Relaxed structures: Pbcn Mo2C(101) on P3121 Te(10-10)

2 cells of Mo2C(101) on 3 of Te(10-10), with [010] along [0001]; the film is strained by −1.6% and −4.7% in the plane and +2.8% along its normal. The learned potential PET-MAD placed the film on the substrate, for up to three pairs of terminations. DFT then relaxed up to 6 Å on each side of the interface, with the rest of the substrate held and the rest of the film rigid, and the same atoms of each slab alone.

The interface (28 C, 56 Mo and 54 Te atoms), relaxed in r2SCAN+rVV10:
138
Lattice="0 5.9503 0 -13.3997 0 0 0 0 48" pbc="T T F"
Te -10.651 5.838 6.587
Te -6.184 5.838 6.587
Te -1.718 5.838 6.587
Te -12.331 1.902 7.5
Te -7.864 1.902 7.5
Te -3.398 1.902 7.5
Te -10.583 3.876 8.612
Te -6.116 3.876 8.612
Te -1.65 3.876 8.612
Te -12.827 5.936 10.508
Te -8.36 5.936 10.508
Te -3.894 5.936 10.508
Te -10.118 1.983 11.521
Te -5.651 1.983 11.521
Te -1.185 1.983 11.521
Te -12.807 3.967 12.547
Te -8.341 3.967 12.547
Te -3.874 3.967 12.547
Te -10.574 0 14.363
Te -6.107 0 14.363
Te -1.641 0 14.363
Te -12.351 1.983 15.389
Te -7.885 1.983 15.389
Te -3.418 1.983 15.389
Te -10.574 3.967 16.416
Te -6.107 3.967 16.416
Te -1.641 3.967 16.416
Te -12.807 0 18.232
Te -8.341 0 18.232
Te -3.874 0 18.232
Te -10.118 1.983 19.258
Te -5.651 1.983 19.258
Te -1.185 1.983 19.258
Te -12.807 3.967 20.284
Te -8.341 3.967 20.284
Te -3.874 3.967 20.284
Te -10.574 0 22.1
Te -6.107 0 22.1
Te -1.641 0 22.1
Te -12.351 1.983 23.126
Te -7.885 1.983 23.126
Te -3.418 1.983 23.126
Te -1.686 3.97 24.13
Te -10.683 3.994 24.206
Te -6.278 4.036 24.155
Te -4.261 0.358 25.656
Te -10.503 2.083 26.917
Te -3.908 2.756 26.931
Te -0.157 2.309 27.702
Te -7.007 2.392 27.693
Te -8.448 5.136 28.053
Te -1.76 5.282 28.082
Te -11.706 5.282 28.775
Te -5.034 5.357 28.812
Mo -2.478 2.337 29.188
Mo -9.325 2.53 29.228
Mo -7.096 0.825 30.009
Mo -0.331 0.802 30.081
Mo -0.386 3.828 30.141
Mo -7.077 3.845 30.175
C -9.071 0.935 30.508
C -12.414 2.364 30.501
C -5.729 2.367 30.491
C -2.336 0.908 30.608
Mo -11.058 0.901 30.946
Mo -10.985 3.801 30.934
Mo -4.264 3.779 30.932
Mo -4.366 0.916 30.953
Mo -2.261 2.437 32.048
Mo -8.817 5.487 32.03
Mo -8.955 2.423 32.055
Mo -2.119 5.457 32.058
C -7.526 3.879 32.277
C -0.813 3.867 32.273
C -4.144 5.333 32.344
C -10.833 5.339 32.353
Mo -12.793 2.385 32.595
Mo -6.091 2.402 32.589
Mo -12.878 5.4 32.627
Mo -6.181 5.407 32.61
Mo -10.68 0.857 33.849
Mo -3.985 0.858 33.845
Mo -10.76 3.877 33.844
Mo -4.066 3.877 33.837
C -12.694 0.906 34.114
C -5.996 0.908 34.108
C -9.333 2.419 34.131
C -2.639 2.419 34.14
Mo -8.007 0.837 34.383
Mo -1.31 0.839 34.386
Mo -7.907 3.871 34.389
Mo -1.2 3.861 34.395
Mo -12.596 2.386 35.625
Mo -5.896 2.386 35.625
Mo -12.51 5.389 35.62
Mo -5.811 5.389 35.62
C -11.164 3.841 35.914
C -4.464 3.841 35.914
C -7.818 5.354 35.913
C -1.118 5.354 35.913
Mo -9.739 2.387 36.204
Mo -3.04 2.387 36.204
Mo -9.824 5.402 36.201
Mo -3.124 5.402 36.201
Mo -7.609 0.834 37.415
Mo -0.91 0.834 37.415
Mo -7.72 3.863 37.406
Mo -1.02 3.863 37.406
C -9.611 0.924 37.722
C -2.912 0.924 37.722
C -12.989 2.418 37.722
C -6.289 2.418 37.722
Mo -11.615 0.887 37.968
Mo -4.915 0.887 37.968
Mo -11.575 3.899 37.974
Mo -4.875 3.899 37.974
Mo -9.423 5.421 39.248
Mo -2.723 5.421 39.248
Mo -9.488 2.417 39.27
Mo -2.788 2.417 39.27
C -11.44 5.363 39.483
C -4.74 5.363 39.483
C -8.089 3.874 39.589
C -1.389 3.874 39.589
Mo -6.749 5.385 39.673
Mo -0.049 5.385 39.673
Mo -13.365 2.44 39.778
Mo -6.665 2.44 39.778
Mo -11.197 3.709 40.774
Mo -4.497 3.709 40.774
Mo -11.389 0.924 40.878
Mo -4.689 0.924 40.878
C -13.367 0.833 41.237
C -6.667 0.833 41.237
Mo -8.641 0.797 41.366
Mo -1.941 0.797 41.366
C -9.893 2.329 41.448
C -3.193 2.329 41.448

The strained slab of Pbcn Mo2C(101) alone (28 C and 56 Mo atoms), relaxed in r2SCAN+rVV10:
84
Lattice="0 5.9503 0 -13.3997 0 0 0 0 25.6" pbc="T T F"
Mo -9.215 2.722 6.826
Mo -2.516 2.719 6.824
C -12.409 2.369 7.477
C -5.708 2.369 7.476
Mo -7.043 0.793 7.708
Mo -0.343 0.792 7.708
C -9.104 0.883 7.692
C -2.404 0.881 7.692
Mo -7.094 3.833 7.658
Mo -0.396 3.832 7.658
Mo -11.073 0.98 8.313
Mo -4.373 0.979 8.313
Mo -11.016 3.714 8.308
Mo -4.315 3.713 8.309
Mo -8.887 5.444 9.315
Mo -2.187 5.444 9.317
Mo -8.914 2.392 9.384
Mo -2.214 2.392 9.384
C -7.52 3.892 9.662
C -0.821 3.892 9.661
C -10.898 5.332 9.654
C -4.198 5.332 9.654
Mo -12.925 5.464 9.924
Mo -6.225 5.464 9.924
Mo -12.788 2.409 9.96
Mo -6.088 2.409 9.96
Mo -10.709 0.857 11.152
Mo -4.009 0.857 11.152
Mo -10.794 3.879 11.161
Mo -4.094 3.878 11.161
C -12.719 0.92 11.463
C -6.019 0.92 11.463
C -9.37 2.415 11.473
C -2.67 2.415 11.473
Mo -8.037 0.848 11.741
Mo -1.337 0.848 11.741
Mo -7.938 3.876 11.736
Mo -1.238 3.876 11.736
Mo -12.612 2.391 12.966
Mo -5.912 2.391 12.966
Mo -12.527 5.395 12.96
Mo -5.827 5.395 12.96
C -11.18 3.847 13.255
C -4.48 3.847 13.255
C -7.834 5.36 13.253
C -1.134 5.36 13.253
Mo -9.756 2.393 13.544
Mo -3.056 2.393 13.544
Mo -9.84 5.407 13.542
Mo -3.14 5.407 13.542
Mo -7.736 3.869 14.746
Mo -1.037 3.869 14.746
Mo -7.626 0.84 14.755
Mo -0.926 0.84 14.755
C -9.628 0.93 15.062
C -2.928 0.93 15.062
C -13.005 2.424 15.062
C -6.306 2.424 15.062
Mo -11.631 0.893 15.308
Mo -4.931 0.893 15.308
Mo -11.591 3.904 15.315
Mo -4.891 3.904 15.315
Mo -9.504 2.423 16.61
Mo -2.804 2.423 16.61
Mo -9.439 5.427 16.588
Mo -2.739 5.427 16.588
C -11.456 5.369 16.823
C -4.756 5.369 16.823
C -8.105 3.88 16.929
C -1.405 3.88 16.929
Mo -6.765 5.39 17.013
Mo -0.066 5.39 17.013
Mo -13.381 2.445 17.118
Mo -6.681 2.445 17.118
Mo -11.213 3.715 18.114
Mo -4.513 3.715 18.114
Mo -11.405 0.929 18.218
Mo -4.705 0.929 18.218
C -13.383 0.838 18.577
C -6.683 0.838 18.577
Mo -8.658 0.803 18.707
Mo -1.958 0.803 18.707
C -9.909 2.335 18.788
C -3.209 2.335 18.788

The interface (28 C, 56 Mo and 54 Te atoms), relaxed in r2SCAN+rVV10:
138
Lattice="0 5.9503 0 -13.3997 0 0 0 0 48" pbc="T T F"
Te -10.651 5.838 6.648
Te -6.184 5.838 6.648
Te -1.718 5.838 6.648
Te -12.331 1.902 7.561
Te -7.864 1.902 7.561
Te -3.398 1.902 7.561
Te -10.583 3.876 8.672
Te -6.116 3.876 8.672
Te -1.65 3.876 8.672
Te -12.827 5.936 10.568
Te -8.36 5.936 10.568
Te -3.894 5.936 10.568
Te -10.118 1.983 11.582
Te -5.651 1.983 11.582
Te -1.185 1.983 11.582
Te -12.807 3.967 12.608
Te -8.341 3.967 12.608
Te -3.874 3.967 12.608
Te -10.574 0 14.424
Te -6.107 0 14.424
Te -1.641 0 14.424
Te -12.351 1.983 15.45
Te -7.885 1.983 15.45
Te -3.418 1.983 15.45
Te -10.574 3.967 16.476
Te -6.107 3.967 16.476
Te -1.641 3.967 16.476
Te -12.807 0 18.292
Te -8.341 0 18.292
Te -3.874 0 18.292
Te -10.118 1.983 19.318
Te -5.651 1.983 19.318
Te -1.185 1.983 19.318
Te -12.807 3.967 20.344
Te -8.341 3.967 20.344
Te -3.874 3.967 20.344
Te -10.574 0 22.16
Te -6.107 0 22.16
Te -1.641 0 22.16
Te -12.351 1.983 23.186
Te -7.885 1.983 23.186
Te -3.418 1.983 23.186
Te -6.075 3.892 24.209
Te -10.639 3.998 24.198
Te -1.751 4.007 24.207
Te -8.065 5.24 25.969
Te -5.93 1.016 26.216
Te -10.129 0.648 27.692
Te -3.276 0.843 27.713
Te -0.27 0.881 27.982
Te -11.765 3.801 28.379
Te -8.184 2.522 28.519
Te -5.454 3.967 28.529
Te -1.734 3.677 28.674
Mo -10.389 2.268 30.121
Mo -3.744 2.376 30.08
Mo -3.708 5.362 30.067
Mo -10.333 5.324 30.187
C -5.137 0.908 30.283
Mo -13.256 5.245 30.278
C -8.391 5.329 30.299
C -11.844 0.841 30.389
Mo -13.221 2.36 30.424
C -1.794 5.494 30.489
Mo -6.503 2.381 30.665
Mo -6.478 5.376 30.73
Mo -8.532 0.88 31.865
Mo -1.777 0.958 31.894
Mo -8.659 3.913 31.892
Mo -1.949 3.979 31.9
C -13.346 3.859 31.981
C -9.996 2.334 32.136
C -3.252 2.365 32.095
C -6.627 3.839 32.138
Mo -11.431 0.862 32.388
Mo -4.68 0.884 32.396
Mo -11.374 3.877 32.355
Mo -4.612 3.907 32.444
Mo -6.724 2.364 33.638
Mo -0.022 2.396 33.614
Mo -6.817 5.3 33.644
Mo -0.135 5.261 33.623
C -8.168 0.915 33.915
C -1.441 0.924 33.934
C -11.523 5.33 33.898
C -4.807 5.361 33.917
Mo -9.618 2.348 34.211
Mo -2.906 2.366 34.209
Mo -9.51 5.295 34.189
Mo -2.792 5.315 34.222
Mo -11.607 0.883 35.416
Mo -4.907 0.883 35.416
Mo -11.692 3.887 35.411
Mo -4.992 3.887 35.411
C -13.039 2.339 35.705
C -6.339 2.339 35.705
C -9.685 3.851 35.703
C -2.985 3.851 35.703
Mo -7.763 0.884 35.995
Mo -1.063 0.884 35.995
Mo -7.679 3.899 35.992
Mo -0.979 3.899 35.992
Mo -9.788 2.372 37.208
Mo -3.088 2.372 37.208
Mo -9.891 5.297 37.202
Mo -3.192 5.297 37.202
C -11.214 0.915 37.515
C -4.514 0.915 37.515
C -7.887 5.37 37.491
C -1.188 5.37 37.491
Mo -12.631 2.383 37.773
Mo -5.931 2.383 37.773
Mo -12.581 5.325 37.762
Mo -5.881 5.325 37.762
Mo -7.952 0.876 39.036
Mo -1.252 0.876 39.036
Mo -8.067 3.928 39.025
Mo -1.367 3.928 39.025
C -9.408 2.341 39.283
C -2.708 2.341 39.283
C -12.767 3.878 39.282
C -6.067 3.878 39.282
Mo -10.776 3.892 39.527
Mo -4.076 3.892 39.527
Mo -10.851 0.888 39.608
Mo -4.152 0.888 39.608
Mo -12.969 2.262 40.595
Mo -6.269 2.262 40.595
Mo -12.866 5.44 40.686
Mo -6.167 5.44 40.686
C -10.906 5.308 41.127
C -4.206 5.308 41.127
Mo -8.899 2.377 41.218
Mo -2.199 2.377 41.218
Mo -8.958 5.205 41.217
Mo -2.258 5.205 41.217
C -7.589 0.834 41.401
C -0.889 0.834 41.401

The strained slab of Pbcn Mo2C(101) alone (28 C and 56 Mo atoms), relaxed in r2SCAN+rVV10:
84
Lattice="0 5.9503 0 -13.3997 0 0 0 0 25.6" pbc="T T F"
C -11.85 0.77 7.027
C -5.15 0.77 7.027
Mo -10.59 2.336 7.296
Mo -3.89 2.336 7.296
Mo -10.458 5.192 7.352
Mo -3.758 5.192 7.352
C -8.496 5.263 7.38
C -1.796 5.263 7.38
Mo -13.258 5.36 7.799
Mo -6.559 5.36 7.799
Mo -13.181 2.161 7.953
Mo -6.482 2.161 7.953
Mo -8.587 0.864 8.906
Mo -1.887 0.864 8.906
Mo -8.652 3.846 8.97
Mo -1.952 3.846 8.97
C -10.03 2.294 9.218
C -3.33 2.294 9.218
C -13.357 3.815 9.217
C -6.658 3.815 9.217
Mo -11.475 0.82 9.438
Mo -4.776 0.82 9.438
Mo -11.357 3.881 9.48
Mo -4.657 3.881 9.48
Mo -6.774 2.321 10.738
Mo -0.074 2.321 10.738
Mo -6.827 5.265 10.733
Mo -0.128 5.265 10.733
C -8.2 0.854 10.984
C -1.5 0.854 10.984
C -11.516 5.313 11.008
C -4.816 5.313 11.008
Mo -9.632 2.307 11.294
Mo -2.932 2.307 11.294
Mo -9.51 5.231 11.307
Mo -2.81 5.231 11.307
Mo -11.636 0.834 12.513
Mo -4.937 0.834 12.513
Mo -11.722 3.837 12.508
Mo -5.022 3.837 12.508
C -13.069 2.289 12.803
C -6.369 2.289 12.803
C -9.714 3.802 12.801
C -3.015 3.802 12.801
Mo -7.793 0.835 13.092
Mo -1.093 0.835 13.092
Mo -7.708 3.85 13.089
Mo -1.009 3.85 13.089
Mo -9.818 2.323 14.305
Mo -3.118 2.323 14.305
Mo -9.921 5.248 14.299
Mo -3.221 5.248 14.299
C -11.244 0.866 14.612
C -4.544 0.866 14.612
C -7.917 5.321 14.588
C -1.217 5.321 14.588
Mo -12.661 2.334 14.87
Mo -5.961 2.334 14.87
Mo -12.611 5.276 14.859
Mo -5.911 5.276 14.859
Mo -7.982 0.827 16.133
Mo -1.282 0.827 16.133
Mo -8.097 3.879 16.122
Mo -1.397 3.879 16.122
C -9.438 2.292 16.381
C -2.738 2.292 16.381
C -12.797 3.829 16.379
C -6.097 3.829 16.379
Mo -10.805 3.843 16.624
Mo -4.106 3.843 16.624
Mo -10.881 0.839 16.705
Mo -4.181 0.839 16.705
Mo -12.999 2.213 17.692
Mo -6.299 2.213 17.692
Mo -12.896 5.391 17.784
Mo -6.197 5.391 17.784
C -10.936 5.259 18.224
C -4.236 5.259 18.224
Mo -8.929 2.328 18.315
Mo -2.229 2.328 18.315
Mo -8.988 5.156 18.314
Mo -2.288 5.156 18.314
C -7.619 0.785 18.498
C -0.919 0.785 18.498

The interface (28 C, 56 Mo and 54 Te atoms), relaxed in r2SCAN+rVV10:
138
Lattice="0 5.9503 0 -13.3997 0 0 0 0 50.4" pbc="T T F"
Te -10.651 5.838 7.615
Te -6.184 5.838 7.615
Te -1.718 5.838 7.615
Te -12.331 1.902 8.528
Te -7.864 1.902 8.528
Te -3.398 1.902 8.528
Te -10.583 3.876 9.64
Te -6.116 3.876 9.64
Te -1.65 3.876 9.64
Te -12.827 5.936 11.536
Te -8.36 5.936 11.536
Te -3.894 5.936 11.536
Te -10.118 1.983 12.549
Te -5.651 1.983 12.549
Te -1.185 1.983 12.549
Te -12.807 3.967 13.575
Te -8.341 3.967 13.575
Te -3.874 3.967 13.575
Te -10.574 0 15.391
Te -6.107 0 15.391
Te -1.641 0 15.391
Te -12.351 1.983 16.417
Te -7.885 1.983 16.417
Te -3.418 1.983 16.417
Te -10.574 3.967 17.443
Te -6.107 3.967 17.443
Te -1.641 3.967 17.443
Te -12.807 0 19.259
Te -8.341 0 19.259
Te -3.874 0 19.259
Te -10.118 1.983 20.285
Te -5.651 1.983 20.285
Te -1.185 1.983 20.285
Te -12.807 3.967 21.311
Te -8.341 3.967 21.311
Te -3.874 3.967 21.311
Te -10.574 0 23.127
Te -6.107 0 23.127
Te -1.641 0 23.127
Te -12.351 1.983 24.153
Te -7.885 1.983 24.153
Te -3.418 1.983 24.153
Te -10.736 4.036 25.2
Te -6.166 3.974 25.163
Te -1.739 4.001 25.185
Te -5.354 0.97 27.006
Te -10.968 1.077 27.215
Te -0.282 0.956 27.68
Te -7.843 1.511 28.236
Te -3.509 2.379 28.582
Te -9.687 5.259 29.124
Te -12.408 3.834 29.325
Te -5.973 4.225 29.55
Te -2.296 5.373 30.015
Mo -0.675 1.864 30.284
Mo -7.375 2.311 30.836
C -12.691 0.712 30.988
C -5.989 0.888 30.986
C -9.359 2.301 31.051
C -2.446 2.328 31.148
Mo -4.543 2.439 31.235
Mo -11.351 2.339 31.357
Mo -11.252 5.352 31.393
Mo -4.589 5.489 31.489
Mo -9.215 0.772 32.54
Mo -2.463 0.819 32.508
Mo -2.36 3.787 32.493
Mo -9.112 3.751 32.558
C -7.788 5.322 32.741
C -11.146 3.822 32.801
C -4.401 3.846 32.776
C -1.039 5.334 32.853
Mo -13.035 0.846 33.069
Mo -6.376 0.88 33.057
Mo -6.438 3.82 33.068
Mo -13.137 3.797 33.166
Mo -10.93 2.377 34.329
Mo -4.23 2.375 34.267
Mo -11.038 5.301 34.33
Mo -4.315 5.314 34.31
C -9.591 0.814 34.589
C -2.896 0.827 34.599
C -12.955 2.321 34.594
C -6.248 2.356 34.57
Mo -8.264 2.41 34.867
Mo -1.566 2.389 34.894
Mo -8.153 5.334 34.879
Mo -1.46 5.342 34.908
Mo -12.845 0.855 36.102
Mo -6.147 0.852 36.091
Mo -12.757 3.796 36.091
Mo -6.056 3.783 36.084
C -8.073 3.835 36.389
C -1.373 3.835 36.389
C -11.418 5.348 36.391
C -4.718 5.348 36.391
Mo -9.994 0.851 36.68
Mo -3.294 0.851 36.68
Mo -10.079 3.787 36.678
Mo -3.379 3.787 36.678
Mo -7.874 2.378 37.886
Mo -1.174 2.378 37.886
Mo -7.964 5.318 37.888
Mo -1.264 5.318 37.888
C -13.23 0.821 38.171
C -6.53 0.821 38.171
C -9.881 2.313 38.178
C -3.181 2.313 38.178
Mo -11.885 2.376 38.472
Mo -5.185 2.376 38.472
Mo -11.814 5.311 38.48
Mo -5.114 5.311 38.48
Mo -9.793 0.838 39.705
Mo -3.094 0.838 39.705
Mo -9.693 3.743 39.694
Mo -2.993 3.743 39.694
C -11.708 3.852 39.995
C -5.009 3.852 39.995
C -8.35 5.311 39.958
C -1.65 5.311 39.958
Mo -6.971 0.893 40.244
Mo -0.271 0.893 40.244
Mo -7.015 3.727 40.273
Mo -0.315 3.727 40.273
Mo -11.519 2.287 41.351
Mo -4.819 2.287 41.351
Mo -11.579 5.418 41.409
Mo -4.879 5.418 41.409
Mo -8.817 2.443 41.929
C -6.786 2.427 41.926
Mo -2.117 2.443 41.929
C -0.086 2.427 41.926
C -10.149 0.84 41.987
C -3.449 0.84 41.987
Mo -8.723 5.37 41.962
Mo -2.023 5.37 41.962
Mo -13.367 0.635 42.823
Mo -6.667 0.635 42.823

The strained slab of Pbcn Mo2C(101) alone (28 C and 56 Mo atoms), relaxed in r2SCAN+rVV10:
84
Lattice="0 5.9503 0 -13.3997 0 0 0 0 25.6" pbc="T T F"
C -12.617 0.899 6.749
C -5.917 0.899 6.749
Mo -7.233 2.373 6.936
Mo -0.533 2.373 6.936
C -9.22 2.365 7.006
C -2.521 2.365 7.006
Mo -11.189 2.357 7.38
Mo -4.489 2.357 7.38
Mo -11.351 5.48 7.496
Mo -4.651 5.48 7.496
Mo -9.183 0.799 8.485
Mo -2.483 0.799 8.485
Mo -9.107 3.802 8.546
Mo -2.408 3.802 8.546
C -7.767 5.329 8.695
C -1.067 5.329 8.695
C -11.132 3.833 8.78
C -4.432 3.833 8.78
Mo -13.064 0.856 8.925
Mo -6.364 0.856 8.925
Mo -13.148 3.796 9.017
Mo -6.448 3.796 9.017
Mo -10.957 2.368 10.275
Mo -4.258 2.368 10.275
Mo -10.999 5.289 10.3
Mo -4.299 5.289 10.3
C -9.582 0.826 10.539
C -2.882 0.826 10.539
C -12.975 2.33 10.521
C -6.276 2.33 10.521
Mo -8.275 2.424 10.825
Mo -1.575 2.424 10.825
Mo -8.147 5.343 10.843
Mo -1.447 5.343 10.843
Mo -12.847 0.841 12.043
Mo -6.147 0.841 12.043
Mo -12.749 3.771 12.072
Mo -6.049 3.771 12.072
C -8.065 3.836 12.347
C -1.365 3.836 12.347
C -11.411 5.348 12.349
C -4.711 5.348 12.349
Mo -9.986 0.852 12.639
Mo -3.287 0.852 12.639
Mo -10.071 3.788 12.636
Mo -3.371 3.788 12.636
Mo -7.866 2.379 13.845
Mo -1.167 2.379 13.845
Mo -7.956 5.319 13.846
Mo -1.257 5.319 13.846
C -13.222 0.822 14.13
C -6.522 0.822 14.13
C -9.874 2.314 14.136
C -3.174 2.314 14.136
Mo -11.877 2.377 14.43
Mo -5.178 2.377 14.43
Mo -11.806 5.312 14.439
Mo -5.106 5.312 14.439
Mo -9.786 0.839 15.664
Mo -3.086 0.839 15.664
Mo -9.686 3.744 15.652
Mo -2.986 3.744 15.652
C -8.343 5.312 15.917
C -1.643 5.312 15.917
C -11.701 3.853 15.953
C -5.001 3.853 15.953
Mo -6.964 0.894 16.202
Mo -0.264 0.894 16.202
Mo -7.007 3.728 16.232
Mo -0.308 3.728 16.232
Mo -11.512 2.288 17.31
Mo -4.812 2.288 17.31
Mo -11.572 5.419 17.368
Mo -4.872 5.419 17.368
C -10.142 0.841 17.945
C -3.442 0.841 17.945
Mo -8.81 2.444 17.887
C -6.779 2.428 17.884
Mo -2.11 2.444 17.887
C -0.079 2.428 17.884
Mo -8.716 5.371 17.921
Mo -2.016 5.371 17.921
Mo -13.359 0.636 18.782
Mo -6.659 0.636 18.782
